Relaxed structures: amorphous Sb32Ge30Sn8S30

A learned potential made each cell by melting and quenching, and DFT then relaxed it at 0 K.

A cell of the glass, with its volume free (30 Ge, 30 S, 32 Sb and 8 Sn atoms), relaxed in r2SCAN+rVV10:
100
Lattice="13.922 0 0 0 13.922 0 0 0 13.922" pbc="T T T"
Sb 6.784 0.812 0.221
S 1.625 8.103 0.411
S 1.723 13.681 0.363
S 12.72 1.875 0.589
Sb 11.86 8.009 0.587
Ge 12.309 12.333 0.573
Sb 9.64 1.241 0.75
Sn 3.454 1.786 1.061
Ge 2.617 11.788 1.171
Ge 7.631 6.346 1.408
Sb 8.778 10.383 1.54
Ge 12.361 3.921 1.588
S 0.521 4.891 1.568
Ge 4.961 6.31 1.625
Ge 5.027 11.85 1.62
Ge 11.456 10.425 1.833
Sn 13.688 0.179 2.216
S 8.638 4.431 2.196
S 4.822 4.094 2.409
S 4.932 9.798 2.542
S 1.527 11.347 3.094
Sb 5.366 0.109 3.16
S 1.896 1.585 3.154
S 11.966 6.722 3.51
Ge 8.051 7.223 3.649
S 1.471 7.493 3.764
Sb 8.074 13.334 3.782
Sn 6.781 3.893 3.907
Sb 12 2.784 4.017
Ge 12.332 10.361 4.14
Sb 7.713 9.788 4.15
Sn 3.424 10.35 4.447
Sb 0.913 3.376 4.588
S 6.418 6.215 4.85
Ge 10.147 6.489 4.801
Sb 13.448 7.931 5.143
Sb 8.598 1.927 5.171
Ge 10.139 10.003 5.289
Ge 4.432 12.702 5.273
Sb 13.174 12.879 5.298
Ge 3.158 7.788 5.356
S 4.62 2.98 5.645
Ge 3.287 4.896 5.593
Ge 0.876 1.149 6.067
Sb 10.5 4.19 6.119
Sb 6.951 12.513 6.362
Sb 10.79 0.047 6.479
S 10.417 8.021 6.47
S 13.709 5.576 6.6
Ge 3.058 0.106 6.803
Ge 9.585 11.632 7.073
Sn 7.575 7.999 7.173
S 1.875 8.513 7.222
Ge 7.17 1.061 7.374
Ge 4.76 1.776 7.579
S 7.739 5.502 7.76
S 3.08 5.083 7.912
Ge 1.329 6.48 7.932
Ge 13.632 12.153 7.893
S 13.765 1.823 8.029
Sb 12.609 9.748 8.203
Sb 2.339 12.04 8.405
Sb 12.048 4.537 8.655
S 5.435 8.5 8.71
Ge 12.275 0.171 8.786
S 9.875 3.215 9.526
Ge 9.013 5.251 9.543
Sb 5.957 12.372 9.481
S 10.862 6.503 9.581
S 8.7 9.017 9.562
Sb 10.328 10.951 9.59
Sb 8.226 0.282 9.774
Sb 4.246 3.021 9.904
S 0.331 6.556 9.903
Ge 6.616 9.808 10.125
Ge 0.306 8.908 10.284
Sb 1.352 2.294 10.504
Sn 5.305 6.506 10.64
Ge 2.035 13.557 10.585
S 13.88 12.584 11.202
S 7.837 5.927 11.346
Sb 3.413 10.102 11.304
Sb 6.497 1.855 11.379
Sn 12.485 0.901 11.607
Sb 11.977 9.15 11.842
Sb 4.357 12.894 11.87
S 12.838 4.55 12.158
Sb 2.424 6.734 12.463
Sb 5.76 8.869 12.465
Sb 10.375 13.119 12.81
S 2.123 2.889 12.887
S 9.784 2.997 12.895
Ge 13.554 11.015 12.895
Sn 7.374 4.076 13.176
Ge 0.833 4.724 13.289
S 4.459 5.561 13.348
Ge 1.885 10.158 13.443
Ge 11.036 5.001 13.603
Sb 6.893 11.875 13.61
Sb 9.051 8.073 13.765

A cell of the glass, with its volume free (30 Ge, 30 S, 32 Sb and 8 Sn atoms), relaxed in r2SCAN+rVV10:
100
Lattice="13.8699 0 0 0 13.8699 0 0 0 13.8699" pbc="T T T"
S 7.957 1.241 0.034
Ge 3.839 7.961 0.06
Ge 5.962 12.288 0.092
Sb 11.204 1.304 0.196
Ge 13.619 2.556 0.186
Sb 12.426 12.595 0.248
S 3.616 12.458 0.751
S 2.705 6.187 0.934
Sb 7.888 7.921 1.266
S 1.092 9.853 1.406
Sb 3.727 1.682 1.535
Sb 12.181 7.445 1.501
Ge 10.436 11.432 1.584
Ge 6.401 1.138 1.673
Sb 4.477 4.658 1.863
Sb 9.847 5.833 1.894
Sn 3.721 10.024 1.934
S 6.315 10.887 1.974
Ge 0.804 11.992 2.604
Sb 0.8 2.81 2.675
S 6.932 3.091 2.806
Sb 10.364 1.598 2.926
Ge 11.261 9.535 2.918
Ge 6.256 6.565 3.059
Ge 9.583 12.924 3.377
S 13.236 4.71 3.48
Sb 6.92 12.949 3.474
Ge 4.444 8.149 3.699
S 4.061 1.179 3.909
S 2.787 11.561 3.94
S 2.442 7.042 4.048
Sb 12.909 1.011 4.108
S 9.538 9.296 4.364
Sb 13.276 10.487 4.379
Ge 5.816 2.477 4.689
Ge 1.154 8.598 5.235
Ge 12.635 3.475 5.328
Sb 10.385 6.535 5.309
Sb 5.262 9.904 5.466
S 7.425 1.204 5.594
Sb 7.341 6.118 5.584
Sn 10.474 11.473 5.627
S 10.464 4.015 5.79
Ge 5.012 4.598 5.817
Sb 2.269 5.214 6.008
Ge 2.682 10.383 6.057
Sn 1.701 1.43 6.224
Sb 13.537 6.656 6.4
Sn 6.249 12.854 6.54
Sn 0.516 11.969 6.759
S 3.539 13.623 6.906
S 11.335 0.076 7.282
Sb 6.097 8.019 7.372
S 8.543 11.452 7.352
Ge 13.256 3.424 7.841
Sb 10.853 7.978 7.844
S 4.947 3.624 7.945
Ge 3.041 7.103 7.945
Ge 13.398 0.75 7.992
S 1.723 3.327 8.038
Ge 8.404 9.28 8.043
S 12.758 10.776 8.297
Sn 7.579 4.116 8.411
Sn 10.433 2.134 8.464
S 5.929 0.744 8.807
Ge 0.623 7.039 8.894
S 5.221 11.186 8.958
Ge 3.905 13.409 9.172
Ge 4.323 5.417 9.316
Sb 10.505 5.594 9.401
Ge 0.063 9.372 9.591
S 1.963 10.641 9.701
S 6.502 5.976 9.801
Sn 3.851 9.012 10.136
Sb 13.256 4.962 10.189
S 8.202 9.533 10.318
Ge 13.035 0.224 10.456
Sb 3.108 2.051 10.632
Ge 6.695 11.146 10.639
S 11.446 1.786 10.82
Ge 6.664 0.861 10.876
S 8.024 2.65 10.885
S 7.927 12.923 11.228
Sb 11.48 12.065 11.432
Sb 3.021 4.771 11.651
Sb 9.563 6.728 11.844
Ge 12.855 9.82 11.768
S 4.888 1.114 12.212
Sb 1.062 0.836 12.295
S 2.224 8.349 12.308
Sb 2.71 12.241 12.265
S 5.411 10.53 12.384
Sb 6.249 7.283 12.776
Ge 1.065 10.244 13.042
Ge 8.044 3.394 13.142
Sb 5.555 4.527 13.074
Ge 11.209 8.484 13.073
Sb 13.526 5.108 13.183
Sb 10.611 4.517 13.285
Sb 9.137 10.131 13.573

A cell of the glass, with its volume free (30 Ge, 30 S, 32 Sb and 8 Sn atoms), relaxed in r2SCAN+rVV10:
100
Lattice="13.9073 0 0 0 13.9073 0 0 0 13.9073" pbc="T T T"
S 10.56 3.467 0.026
S 5.839 9.596 0.12
Ge 7.894 12.838 0.121
Ge 3.719 13.196 0.199
Ge 2.252 7.327 0.299
S 12.632 10.709 0.264
Sn 13.652 5 0.429
Ge 2.663 1.495 0.542
S 8.031 6.256 0.901
S 7.435 2.518 1.142
Sb 13.129 0.579 1.518
S 0.314 7.355 1.504
Ge 5.848 13.217 1.481
Sb 2.623 11.124 1.576
S 9.025 9.551 1.745
Ge 0.054 11.946 1.68
S 9.456 13.272 1.711
Sn 11.734 8.748 1.805
Ge 4.359 4.572 1.92
Ge 6.89 4.568 2.025
Sb 4.251 7.279 2.138
S 1.469 4.085 2.167
S 11.191 5.687 2.289
Ge 6.23 1.448 2.762
Sn 9.768 2.57 2.914
S 6.154 11.454 2.892
Ge 9.155 6.669 3.112
Sn 1.811 1.509 3.181
S 4.493 2.793 3.47
Sn 8.801 11.366 3.501
S 2.782 12.763 3.544
S 13.139 11.283 3.655
S 8.248 4.593 3.877
Ge 0.973 5.35 3.974
Ge 12.348 5.486 4.241
Ge 2.921 6.851 4.385
S 7.674 1.626 4.519
S 11.8 3.326 4.878
S 6.334 7.43 4.914
Ge 0.959 12.051 5.124
Sb 1.563 8.969 5.173
Sn 5.221 12.11 5.24
Sb 10.179 8.728 5.347
S 13.762 0.148 5.492
S 1.486 3.816 5.582
Ge 7.612 13.566 5.798
Sb 10.365 13.249 5.871
Ge 4.731 6.094 6.037
S 7.231 10.692 6.156
Ge 11.71 6.742 6.439
Ge 7.64 8.4 6.463
S 3.38 9.868 6.542
Ge 11.364 4.208 6.948
Ge 0.193 7.353 6.971
S 4.799 3.04 7.24
Sb 1.333 1.171 7.317
Sb 10.429 10.793 7.399
Ge 1.143 4.995 7.504
Sb 13.329 10.938 7.513
Ge 4.155 8.026 7.647
Sb 3.405 12.965 7.677
S 7.297 0.542 7.908
Sb 8.931 3.629 7.951
S 8.701 6.09 8.163
Ge 5.086 1.083 8.343
Sb 10.579 0.428 8.605
Sb 13.2 3.412 8.693
Sb 3.465 4.377 8.869
Sb 6.713 11.532 8.898
Sb 13.339 13.494 8.933
Sb 10.779 7.308 8.965
Sb 6.468 8.561 8.976
Sb 13.754 8.661 9.291
Sb 2.467 7.612 9.756
Sn 6.238 5.702 10.005
Ge 9.175 12.406 9.999
Sb 2.316 2.183 10.284
Sb 2.47 11.959 10.328
Ge 9.939 3.82 10.419
Sb 12.137 5.367 10.586
Sb 5.121 1.666 10.926
S 10.575 10.949 11.124
Ge 3.286 9.534 11.373
S 6.174 11.726 11.396
Sb 9.039 9.073 11.64
S 8.265 4.762 11.67
Sb 0.022 13.002 11.728
Ge 4.418 13.109 11.72
Sb 8.16 0.38 11.771
Ge 5.655 8.868 11.84
Sb 10.669 1.819 12.002
S 5.335 6.599 12.17
Sb 2.044 5.283 12.443
Sb 11.186 7.614 12.936
Sb 0.424 1.654 12.974
S 1.87 9.371 13.157
Ge 9.632 5.466 13.34
Sb 4.12 3.534 13.403
Sn 11.306 12.872 13.642
Ge 7.953 10.329 13.798

A cell of the glass, with its volume free (30 Ge, 30 S, 32 Sb and 8 Sn atoms), relaxed in r2SCAN+rVV10:
100
Lattice="13.8813 0 0 0 13.8813 0 0 0 13.8813" pbc="T T T"
Ge 0.916 1.113 0.043
S 10.815 4.3 0.003
Ge 1.888 3.356 0.137
Ge 8.791 9.113 0.151
Ge 5.995 11.843 0.534
Sb 10.462 11.119 0.921
Sb 5.401 1.107 1.022
Sn 11.69 7.022 1.115
Ge 7.783 2.211 1.201
Ge 12.682 1.572 1.296
Sb 1.719 12.746 1.31
S 12.352 9.6 1.444
S 9.32 7.676 1.746
Sb 7.945 4.837 1.794
Ge 4.945 8.726 1.813
S 9.303 0.734 1.89
Ge 12.358 4.114 1.85
S 4.366 6.563 1.98
S 2.991 9.795 2.191
S 2.169 4.043 2.258
Sn 1.698 6.579 2.335
Ge 6.303 11.537 3.097
Sb 12.542 13.481 3.086
S 6.453 9.255 3.387
S 10.58 3.863 3.47
Ge 2.932 13.862 3.516
Sb 4.521 2.261 3.568
Sb 6.245 4.846 4.086
Sb 8.764 12.075 4.098
Sn 10.133 0.907 4.323
S 6.567 0.968 4.32
Ge 0.704 0.779 4.375
S 12.566 6.786 4.399
Sb 0.258 3.442 4.503
Ge 10.952 10.398 4.471
Ge 2.922 9.869 4.564
Ge 4.289 11.976 4.656
Sb 0.169 10.148 4.788
Ge 10.865 5.45 5.051
S 9.022 6.712 5.221
S 3.299 7.785 5.31
Sb 7.67 2.838 5.559
Ge 9.916 8.67 5.988
Sb 2.469 4.391 6.14
Sn 5.716 7.974 6.216
Ge 3.617 1.951 6.286
Sb 13.627 7.692 6.456
S 11.165 11.734 6.505
Ge 0.23 0.242 6.689
Sn 7.681 11.871 6.712
S 5.192 12.14 6.734
Ge 13.45 11.789 6.823
Ge 12.975 3.374 6.947
S 11.041 4.546 7.083
S 12.212 1.265 7.346
Ge 5.685 2.724 7.378
S 8.382 9.497 7.513
S 11.48 8.169 7.644
Sb 5.435 5.379 7.746
Sb 2.393 0.413 8.19
Sb 2.55 9.15 8.33
Ge 0.994 4.356 8.375
S 7.855 5.688 8.437
S 4.975 8.89 8.538
Sn 10.663 10.556 8.924
S 13.487 11.156 9.003
Sb 8.832 13.257 8.968
Sb 6.732 1.569 9.539
Ge 1.864 2.482 9.783
Sb 4.765 12.811 9.796
Sb 1.428 6.615 9.932
Sb 8.654 3.778 9.968
Sb 4.227 5.995 10.349
Ge 2.845 10.981 10.256
Ge 0.896 12.597 10.432
Sb 7.202 11.415 10.528
Sb 4.332 3.153 10.558
Sn 7.234 7.289 10.577
Sb 12.031 2.011 10.74
S 11.524 5.842 10.746
Ge 0.579 1.105 11.388
S 12.859 9.051 11.445
S 7.726 5.068 11.854
S 9.444 8.501 11.89
S 3.812 13.79 11.896
Sb 11.213 11.951 12.148
Ge 12.344 4.275 12.182
Ge 11.497 7.499 12.293
Ge 0.875 4.959 12.389
S 3.261 10.236 12.364
Sb 8.428 1.688 12.539
S 13.693 12.065 12.484
Sb 8.025 12.717 12.911
Sb 11.104 0.833 13.127
Sb 4.451 3.252 13.41
Sb 6.173 9.268 13.371
Sn 0.445 9.603 13.503
Ge 3.706 12.194 13.493
S 0.984 6.792 13.768
Sb 5.818 5.757 13.859

A cell of the glass, with its volume free (30 Ge, 30 S, 32 Sb and 8 Sn atoms), relaxed in r2SCAN+rVV10:
100
Lattice="13.9002 0 0 0 13.9002 0 0 0 13.9002" pbc="T T T"
Ge 6.401 4.629 0.121
Ge 7.148 11.598 0.154
Sn 3.556 10.726 0.441
S 2.389 4.362 0.5
Sb 9.66 12.441 0.613
S 5.239 12.825 0.58
Sn 1.922 0.452 0.65
Ge 6.966 9.294 1.079
Sb 8.829 4.109 1.24
Ge 2.117 6.359 1.461
Sb 8.111 1.236 1.648
Ge 4.416 4.289 1.675
Ge 12.323 1.677 1.951
Sb 11.524 8.848 2.021
Sb 12.692 11.467 2.022
Ge 12.349 5.707 2.146
S 5.148 9.59 2.44
S 0.095 0.312 2.526
S 4.051 6.323 2.635
S 2.616 12.038 2.552
S 0.469 6.759 2.902
S 13.263 3.572 2.988
Sb 8.835 9.157 3.052
Ge 10.293 1.137 3.274
Sb 8.672 12.01 3.323
Sb 3.805 2.257 3.406
Sb 8.204 6.023 3.443
Sn 5.069 11.983 3.493
Ge 1.015 10.812 3.739
Sb 6.43 1.171 3.988
Sb 11.308 12.65 4.23
Ge 10.531 6.118 4.848
Ge 11.622 8.384 4.766
Sb 2.772 8.749 4.9
Sb 7.675 3.653 4.993
Ge 1.224 0.695 5.201
Sb 12.167 4.045 5.216
Ge 10.011 2.438 5.323
S 3.785 3.569 5.521
S 4.206 10.635 5.62
S 0.663 12.245 5.606
Sb 6.08 6.984 5.715
Sb 7.461 9.485 6.013
S 3.528 0.154 6.062
Sb 1.169 5.508 6.142
Sb 0.05 8.205 6.203
Ge 10.199 9.48 6.511
S 13.746 1.58 7.037
S 8.658 12.541 6.968
Ge 4.363 2.002 7.183
Ge 3.962 7.915 7.243
Sb 11.151 11.973 7.185
Ge 9.753 5.851 7.269
Sn 7.011 0.852 7.386
Sn 2.661 11.959 7.38
Sb 7.193 5.065 7.547
Sn 10.958 1.182 7.719
S 2.909 6.045 8.058
Sb 11.267 4.057 8.576
Sb 10.567 8.016 8.691
Sb 0.005 5.139 8.761
Ge 13.208 7.722 8.757
Sb 7.144 9.17 8.893
S 5.904 12.944 8.86
S 8.608 1.943 9.047
Ge 7.872 11.759 8.984
S 2.941 1.557 9.108
Sb 4.364 9.628 9.4
Sb 0.35 1.258 9.466
S 0.656 12.733 9.481
Ge 12.327 12.144 10.046
S 11.668 0.491 10.219
S 5.354 3.856 10.279
Sb 4.425 7.07 10.624
Sb 0.493 9.153 10.626
Ge 3.164 3.267 10.665
S 8.325 5.248 10.92
Ge 9.006 0.755 10.999
Ge 9.69 9.237 10.999
Ge 10.491 4.607 11.101
Ge 9.158 12.014 11.173
Sn 4.934 13.217 11.48
Sn 0.786 4.489 11.62
Ge 1.929 7.077 11.707
S 6.929 11.376 11.795
Ge 8.357 7.271 12.043
S 6.88 0.952 12.122
Ge 5.805 2.937 12.271
S 3.748 2.02 12.545
Sb 12.128 8.965 12.45
Ge 11.502 6.373 12.604
Sb 10.126 2.514 12.725
S 0.462 1.83 12.829
Sb 12.781 12.199 12.966
S 1.345 12.256 13.07
Sb 5.922 7.286 13.22
Ge 12.322 1.134 13.401
S 12.836 5.056 13.855
S 9.656 6.81 13.883
S 1.942 7.997 13.851

A cell of the glass, with its volume free (30 Ge, 30 S, 32 Sb and 8 Sn atoms), relaxed in r2SCAN+rVV10:
100
Lattice="13.9463 0 0 0 13.9463 0 0 0 13.9463" pbc="T T T"
S 1.667 6.846 0.321
S 7.003 10.013 0.333
S 3 10.388 0.515
Sb 5.517 13.761 0.839
Ge 3.967 2.116 0.862
Ge 7.901 7.47 0.996
S 10.486 7.746 0.961
Sb 8.234 0.683 1.132
Ge 10.713 4.87 1.116
S 8.449 4.535 1.232
Sb 11.484 1.877 1.394
Sb 0.175 3.064 1.46
S 4.986 6.355 1.533
Sb 10.537 11.568 1.664
Ge 6.36 11.337 1.999
Ge 3.049 7.266 2.132
Sb 0.566 13.116 2.116
S 13.478 8.928 2.4
Sn 13.582 6.245 2.675
Ge 11.203 9.14 2.723
Ge 2.988 9.685 2.674
Ge 11.993 13.529 2.809
Sb 3.74 3.126 3.336
S 7.837 7.609 3.272
S 4.988 10.388 3.511
Sb 8.431 12.258 3.459
S 2 6.042 3.656
Sb 1.2 1.838 3.807
Sn 0.836 10.937 3.985
S 11.009 3.366 4.155
Sb 5.232 0.915 4.379
Ge 9.758 7.979 4.502
S 6.877 4.303 4.651
Ge 11.563 13.73 5.221
S 12.96 6.136 5.325
Sb 8.578 10.254 5.445
Sb 13.268 3.59 5.494
Sb 9.717 1.765 5.559
Ge 2.916 11.985 5.581
Ge 5.064 5.508 5.665
Sb 12.833 9.801 5.896
Sn 8.732 5.572 6.116
Ge 10.792 11.54 6.083
Ge 3.319 0.465 6.237
Ge 6.722 2.492 6.17
Sn 1.266 7.075 6.318
Sn 6.538 12.472 6.466
S 1.644 4.454 6.65
S 6.716 7.179 6.622
Sb 13.762 0.116 6.749
Ge 2.934 2.812 7.449
S 4.98 3.793 7.452
S 2.164 10.848 7.456
Ge 13.872 11.46 7.652
S 8.338 13.681 7.798
S 5.634 10.523 7.903
S 4.681 13.895 8.063
S 7.972 4.241 8.243
Ge 10.265 12.592 8.253
Sb 10.184 2.457 8.37
Sb 12.405 4.306 8.43
S 3.941 7.454 8.447
Ge 11.862 0.458 8.57
Sb 10.796 6.688 8.557
S 9.149 9.43 8.627
Ge 6.134 7.272 8.827
S 0.575 6.852 9.042
Sn 3.804 11.765 9.302
Sb 7.001 9.625 9.785
Ge 12.78 7.98 9.876
Ge 2.69 2.349 9.954
Sb 1.319 0.064 10.092
Sb 13.046 10.676 10.129
Sb 7.051 5.235 10.277
Sb 10.155 10.99 10.318
Sb 5.287 1.913 10.584
Sn 2.755 6.94 10.602
Ge 12.82 0.932 10.74
Ge 9.499 6.253 10.867
Sb 12.812 3.596 11.177
S 2.205 9.357 11.305
S 7.825 13.725 11.321
Sb 1.663 3.959 11.844
S 9.288 2.887 11.906
S 9.101 8.198 11.916
Sb 5.467 13.254 11.884
S 5.572 7.442 12.1
S 12.714 7.352 12.097
Ge 10.617 4.672 12.466
Sn 4.96 9.892 12.556
Sb 2.037 13.311 12.717
Sb 11.542 0.091 12.933
Ge 11.082 8.963 12.91
Sb 5.41 3.477 12.997
Ge 8.967 12.728 13.083
Ge 4.16 6.014 13.273
Sb 0.939 9.103 13.406
Sb 13.508 12.046 13.503
Ge 1.777 1.879 13.606
Ge 7.921 2.898 13.699
